Relaxed point defects in SrIn2O4 (Pnma)

Each is one defect in a periodic cell, named by the atoms that it adds and removes. Nearby atoms may have rearranged, and its site needn't be the most stable one. Unless it was free, the lattice is the bulk crystal's, which may come from another functional.

One O vacancy (In24O47Sr12), loosely relaxed in r2SCAN:
83
Lattice="0 -9.8275 0 -9.8514 0 0 0 0 -11.5309" pbc="T T T"
O -8.672 -7.367 -11.298
O -8.665 -4.095 -11.289
O -8.671 -0.821 -11.298
O -5.729 -4.095 -10.671
O -5.742 -7.383 -10.64
O -5.74 -0.804 -10.639
In -0.812 -7.367 -10.312
In -0.803 -4.095 -10.308
In -0.812 -0.822 -10.312
In -4.283 -9.008 -10.181
In -4.242 -5.727 -10.241
In -4.242 -2.462 -10.241
Sr -7.531 -9.008 -9.814
Sr -7.449 -5.732 -9.765
Sr -7.449 -2.457 -9.764
O -2.897 -7.374 -9.583
O -2.886 -4.095 -9.604
O -2.897 -0.817 -9.586
O -0.227 -9.009 -9.023
O -0.229 -5.734 -9.025
O -0.224 -2.454 -9.026
O -5.137 -5.736 -8.276
O -5.142 -2.454 -8.277
O -7.815 -7.376 -7.708
O -7.811 -4.096 -7.692
O -7.815 -0.813 -7.709
Sr -2.445 -9.007 -7.504
Sr -2.519 -5.732 -7.523
Sr -2.518 -2.457 -7.522
In -5.691 -7.451 -7.059
In -5.69 -0.738 -7.063
In -9.134 -9.009 -7.038
In -9.159 -5.731 -7.048
In -5.72 -4.095 -6.994
In -9.158 -2.457 -7.048
O -0.776 -7.372 -6.621
O -0.79 -4.094 -6.626
O -0.777 -0.818 -6.621
O -3.714 -7.391 -6.017
O -3.73 -4.095 -6.009
O -3.714 -0.799 -6.017
O -6.106 -5.766 -5.56
O -6.105 -2.424 -5.56
O -6.116 -9.008 -5.479
O -9.052 -9.009 -4.897
O -9.05 -5.728 -4.904
O -9.05 -2.461 -4.904
In -4.135 -5.739 -4.554
In -4.134 -2.451 -4.554
In -4.122 -9.009 -4.534
In -0.683 -7.367 -4.477
In -0.688 -4.095 -4.483
In -0.683 -0.822 -4.477
Sr -7.32 -7.365 -4.011
Sr -7.319 -4.095 -4.023
Sr -7.32 -0.825 -4.014
O -2.033 -9.009 -3.836
O -2.044 -5.732 -3.846
O -2.044 -2.457 -3.846
O -4.717 -4.095 -3.266
O -4.693 -7.369 -3.246
O -4.692 -0.82 -3.246
O -9.636 -7.365 -2.507
O -9.636 -4.095 -2.507
O -9.637 -0.824 -2.508
O -6.968 -9.008 -1.913
O -6.967 -5.735 -1.921
O -6.966 -2.452 -1.92
Sr -2.419 -7.373 -1.759
Sr -2.417 -4.093 -1.768
Sr -2.419 -0.817 -1.758
In -5.616 -7.376 -1.27
In -5.623 -4.095 -1.284
In -5.616 -0.812 -1.27
In -9.066 -9.008 -1.245
In -9.058 -5.729 -1.227
In -9.058 -2.459 -1.228
O -4.14 -9.008 -0.81
O -4.142 -5.737 -0.848
O -4.143 -2.452 -0.848
O -1.197 -9.008 -0.245
O -1.206 -5.731 -0.246
O -1.205 -2.457 -0.246

One O vacancy (In24O47Sr12, charge +1, atomic moments summing to 0.6 μB), loosely relaxed in r2SCAN:
83
Lattice="0 -9.8275 0 -9.8514 0 0 0 0 -11.5309" pbc="T T T"
O -8.66 -7.368 -11.319
O -8.662 -4.095 -11.303
O -8.659 -0.821 -11.319
O -5.72 -7.373 -10.665
O -5.721 -4.095 -10.674
O -5.72 -0.815 -10.664
In -0.796 -7.369 -10.318
In -0.791 -4.095 -10.316
In -0.796 -0.819 -10.318
In -4.24 -9.008 -10.239
In -4.239 -5.731 -10.249
In -4.239 -2.458 -10.248
Sr -7.439 -9.008 -9.794
Sr -7.444 -5.73 -9.788
Sr -7.445 -2.459 -9.788
O -2.881 -7.373 -9.613
O -2.877 -4.095 -9.618
O -2.881 -0.816 -9.613
O -0.211 -9.008 -9.036
O -0.23 -5.738 -9.021
O -0.232 -2.45 -9.02
O -5.141 -9.008 -8.255
O -5.132 -5.733 -8.269
O -5.132 -2.455 -8.269
O -7.811 -7.363 -7.708
O -7.807 -4.093 -7.699
O -7.811 -0.825 -7.707
Sr -2.532 -9.007 -7.528
Sr -2.522 -5.73 -7.541
Sr -2.521 -2.458 -7.542
In -9.151 -9.007 -7.084
In -9.149 -5.725 -7.058
In -9.149 -2.461 -7.057
In -5.732 -7.367 -6.995
In -5.721 -4.095 -7.001
In -5.732 -0.821 -6.995
O -0.765 -7.407 -6.591
O -0.791 -4.094 -6.625
O -0.763 -0.779 -6.59
O -3.737 -7.378 -5.996
O -3.728 -4.094 -6.009
O -3.736 -0.81 -5.997
O -6.197 -9.008 -5.509
O -6.125 -5.732 -5.527
O -6.124 -2.456 -5.527
O -9.061 -5.744 -4.915
O -9.061 -2.445 -4.915
In -4.144 -9.008 -4.539
In -0.752 -7.308 -4.475
In -4.139 -5.724 -4.543
In -0.683 -4.096 -4.488
In -4.138 -2.463 -4.544
In -0.752 -0.88 -4.474
Sr -7.293 -7.328 -3.978
Sr -7.334 -4.094 -4.013
Sr -7.292 -0.86 -3.978
O -2.016 -9.009 -3.857
O -2.052 -5.718 -3.831
O -2.052 -2.471 -3.83
O -4.712 -7.37 -3.262
O -4.719 -4.094 -3.263
O -4.712 -0.818 -3.261
O -9.563 -7.408 -2.595
O -9.564 -0.783 -2.594
O -9.624 -4.095 -2.525
O -6.957 -9.008 -1.939
O -6.965 -5.735 -1.937
O -6.964 -2.453 -1.937
Sr -2.415 -4.095 -1.757
Sr -2.43 -7.374 -1.738
Sr -2.431 -0.815 -1.737
In -5.615 -7.371 -1.272
In -5.617 -4.095 -1.285
In -5.616 -0.816 -1.271
In -9.044 -9.009 -1.231
In -9.052 -5.734 -1.244
In -9.051 -2.456 -1.243
O -4.133 -9.008 -0.855
O -4.136 -5.735 -0.861
O -4.136 -2.453 -0.86
O -1.183 -9.009 -0.265
O -1.184 -5.742 -0.266
O -1.184 -2.447 -0.266
